Relaxed structures from a DFT study of the reaction NH2* → NH* + H* (decomposition of an adsorbed fragment; the group's H moves to a surface N atom that is three or more bonds from its site, and its N atom bonds to a surface Ga atom that is two bonds from its site) at two bonded surface atoms (Ga-NH2 and N-H) on otherwise clean GaN(10-10)

They can include metastable forms and reference structures, such as a clean host or a free molecule. Learned potentials proposed many of the starting structures, and made any amorphous part.

A slab (Ga48H19N49), relaxed in r2SCAN+rVV10 with the first 48 atoms held:
116
Lattice="12.7076 0 0 0 10.3482 0 0 0 22.5" pbc="T T F"
H 0 4.658 6
H 3.177 4.658 6
H 6.354 4.658 6
H 9.531 4.658 6
H 0 9.832 6
H 3.177 9.832 6
H 6.354 9.832 6
H 9.531 9.832 6
H 0 2.281 6.529
H 3.177 2.281 6.529
H 6.354 2.281 6.529
H 9.531 2.281 6.529
H 0 7.455 6.529
H 3.177 7.455 6.529
H 6.354 7.455 6.529
H 9.531 7.455 6.529
Ga 0 0 7.483
Ga 3.177 0 7.483
Ga 6.354 0 7.483
Ga 9.531 0 7.483
N 0 1.949 7.483
N 3.177 1.949 7.483
N 6.354 1.949 7.483
N 9.531 1.949 7.483
Ga 0 5.174 7.483
Ga 3.177 5.174 7.483
Ga 6.354 5.174 7.483
Ga 9.531 5.174 7.483
N 0 7.123 7.483
N 3.177 7.123 7.483
N 6.354 7.123 7.483
N 9.531 7.123 7.483
Ga 1.589 2.587 8.4
Ga 4.765 2.587 8.4
Ga 7.942 2.587 8.4
Ga 11.119 2.587 8.4
N 1.589 4.536 8.4
N 4.765 4.536 8.4
N 7.942 4.536 8.4
N 11.119 4.536 8.4
Ga 1.589 7.761 8.4
Ga 4.765 7.761 8.4
Ga 7.942 7.761 8.4
Ga 11.119 7.761 8.4
N 1.589 9.71 8.4
N 4.765 9.71 8.4
N 7.942 9.71 8.4
N 11.119 9.71 8.4
N 1.594 1.93 10.219
N 4.766 1.923 10.21
N 7.935 1.931 10.224
N 11.121 1.927 10.225
Ga 1.587 5.128 10.244
Ga 4.766 5.139 10.232
Ga 7.943 5.128 10.244
Ga 11.12 5.13 10.25
N 1.588 7.094 10.221
N 4.766 7.1 10.22
N 7.942 7.094 10.221
N 11.119 7.096 10.222
Ga 1.587 10.315 10.244
Ga 4.765 10.311 10.243
Ga 7.943 10.316 10.244
Ga 11.12 10.309 10.246
Ga 0.009 2.583 11.116
Ga 3.195 2.569 11.132
Ga 6.331 2.569 11.138
Ga 9.527 2.583 11.11
Ga 0 7.762 11.108
Ga 3.174 7.768 11.098
Ga 6.356 7.77 11.099
Ga 9.531 7.761 11.107
N 0.003 4.521 11.169
N 3.19 4.517 11.158
N 6.34 4.517 11.163
N 9.527 4.522 11.17
N 0.001 9.697 11.163
N 3.176 9.697 11.157
N 6.354 9.7 11.161
N 9.53 9.697 11.163
N 0.01 1.908 13.012
N 3.195 1.925 12.97
N 6.331 1.929 12.993
N 9.531 1.908 13.003
Ga 3.139 5.124 13.022
Ga 6.39 5.127 13.026
N 0.002 7.074 12.998
N 3.179 7.069 12.992
N 6.352 7.072 12.995
N 9.528 7.076 12.999
Ga 0.004 5.125 13.096
Ga 9.53 5.128 13.096
Ga 0.001 10.31 13.091
Ga 3.169 10.334 13.076
Ga 6.357 10.334 13.082
Ga 9.531 10.309 13.087
Ga 7.925 2.711 13.633
Ga 11.124 2.722 13.641
Ga 1.59 7.9 13.63
Ga 4.764 7.92 13.598
Ga 7.941 7.906 13.63
Ga 11.12 7.897 13.635
Ga 1.622 2.705 13.663
N 1.599 4.51 13.897
N 4.767 4.497 13.869
N 7.933 4.51 13.901
N 11.12 4.514 13.898
N 1.592 9.688 13.884
N 4.763 9.698 13.873
N 7.938 9.693 13.888
N 11.119 9.687 13.889
Ga 4.749 2.535 13.993
H 4.75 4.81 14.84
N 4.475 2.042 15.754
H 4.591 1.046 15.904
H 4.999 2.532 16.468

A slab (Ga48H19N49), relaxed in r2SCAN+rVV10 with the first 48 atoms held:
116
Lattice="12.7076 0 0 0 10.3482 0 0 0 22.5" pbc="T T F"
H 0 4.658 6
H 3.177 4.658 6
H 6.354 4.658 6
H 9.531 4.658 6
H 0 9.832 6
H 3.177 9.832 6
H 6.354 9.832 6
H 9.531 9.832 6
H 0 2.281 6.529
H 3.177 2.281 6.529
H 6.354 2.281 6.529
H 9.531 2.281 6.529
H 0 7.455 6.529
H 3.177 7.455 6.529
H 6.354 7.455 6.529
H 9.531 7.455 6.529
Ga 0 0 7.483
Ga 3.177 0 7.483
Ga 6.354 0 7.483
Ga 9.531 0 7.483
N 0 1.949 7.483
N 3.177 1.949 7.483
N 6.354 1.949 7.483
N 9.531 1.949 7.483
Ga 0 5.174 7.483
Ga 3.177 5.174 7.483
Ga 6.354 5.174 7.483
Ga 9.531 5.174 7.483
N 0 7.123 7.483
N 3.177 7.123 7.483
N 6.354 7.123 7.483
N 9.531 7.123 7.483
Ga 1.589 2.587 8.4
Ga 4.765 2.587 8.4
Ga 7.942 2.587 8.4
Ga 11.119 2.587 8.4
N 1.589 4.536 8.4
N 4.765 4.536 8.4
N 7.942 4.536 8.4
N 11.119 4.536 8.4
Ga 1.589 7.761 8.4
Ga 4.765 7.761 8.4
Ga 7.942 7.761 8.4
Ga 11.119 7.761 8.4
N 1.589 9.71 8.4
N 4.765 9.71 8.4
N 7.942 9.71 8.4
N 11.119 9.71 8.4
N 1.57 1.922 10.189
N 4.784 1.922 10.189
Ga 1.578 5.138 10.228
Ga 4.776 5.138 10.228
N 1.579 7.095 10.219
N 4.775 7.095 10.219
N 7.94 7.092 10.224
N 11.121 7.092 10.224
Ga 1.586 10.315 10.239
Ga 4.768 10.314 10.239
Ga 7.941 10.32 10.249
Ga 11.12 10.321 10.249
N 7.925 1.938 10.25
N 11.137 1.939 10.25
Ga 7.941 5.121 10.251
Ga 11.12 5.121 10.251
Ga 3.177 2.569 11.053
Ga 9.531 2.582 11.13
N 3.177 4.523 11.131
Ga 3.177 7.76 11.081
Ga 6.358 7.776 11.106
Ga 9.531 7.761 11.109
Ga 12.703 7.776 11.106
N 3.177 9.674 11.127
Ga 0.048 2.561 11.187
Ga 6.306 2.561 11.187
N 0.016 4.51 11.177
N 6.337 4.51 11.177
N 9.531 4.523 11.179
N 0 9.709 11.172
N 6.354 9.709 11.172
N 9.531 9.698 11.166
N 3.177 1.904 12.776
N 9.531 1.916 13.029
Ga 3.177 5.116 12.958
Ga 6.387 5.119 13.042
Ga 12.674 5.119 13.042
N 0.003 7.068 13
N 3.177 7.056 12.984
N 6.35 7.068 13
N 9.531 7.075 13.003
Ga 3.177 10.345 13.019
N 0.087 1.936 13.11
N 6.267 1.936 13.109
Ga 9.531 5.123 13.106
Ga 0.008 10.337 13.107
Ga 6.345 10.337 13.107
Ga 9.531 10.314 13.094
Ga 1.595 7.918 13.598
Ga 4.759 7.918 13.598
Ga 7.94 7.904 13.632
Ga 11.121 7.904 13.632
Ga 7.908 2.706 13.669
Ga 11.154 2.706 13.669
N 1.597 4.484 13.857
N 4.756 4.483 13.857
N 7.935 4.511 13.911
N 11.126 4.511 13.911
N 1.609 9.694 13.866
N 4.745 9.694 13.866
N 7.938 9.692 13.892
N 11.124 9.692 13.892
Ga 1.808 2.505 14.012
Ga 4.546 2.506 14.011
H 1.653 4.78 14.833
H 4.701 4.779 14.833
N 3.177 2.47 15.385
H 3.177 1.734 16.084
